Computed properties of SrAlGa5 (P4mm)

SrAlGa5 was derived from SrGa6 (P4/mmm; itself a constructed crystal) by replacing 16.7% of the Ga by Al in an ordered pattern.

How was it computed?
r2SCAN: meta-GGA DFT (VASP), gave the structure
MACE-MPA-0: machine-learned potential, relaxed for itself

Computing times, on virtual CPUs of a shared Intel Xeon server
Method | k-points | One run
r2SCAN (VASP) | 8×8×5 | not given
r2SCAN (GPAW) | 8×8×5 | 2.3 min on 2 CPUs
r2SCAN-L (VASP) | 8×8×5 | not given
MACE-MPA-0 | n/a | under 1 s on 1 CPU
One run is the wall time to compute the 7-atom cell from scratch, at fixed geometry with those k-points, plus any analysis of its bands, orbitals and charges, which differs between methods.

The density of states is a broadened average over interpolated bands, and can be 20% or more from the value at the Fermi level itself.

What does the calculation predict?
Formation energy (eV/atom): r2SCAN gives −0.261, MACE-MPA-0 gives −0.243
Volume per atom (Å³): r2SCAN gives 21.13, MACE-MPA-0 gives 21.65
Density of states within 0.4 eV of E_F (states/eV per atom): r2SCAN gives 0.28

It has no band gap in r2SCAN.

What is known of its stability?
At 0 K, MACE-MPA-0 finds it unstable, with imaginary vibration at the zone centre (down to 35i cm⁻¹).

Where are the atoms?
The crystal is tetragonal (P4mm). Its primitive cell in extended XYZ format, in Å:
7
Lattice="4.3594 0 0 0 4.3594 0 0 0 7.7817" pbc="T T T"
Al 2.18 2.18 1.296
Ga 2.18 2.18 6.507
Ga 0 2.18 2.669
Ga 0 2.18 5.111
Ga 2.18 0 2.669
Ga 2.18 0 5.111
Sr 0 0 7.763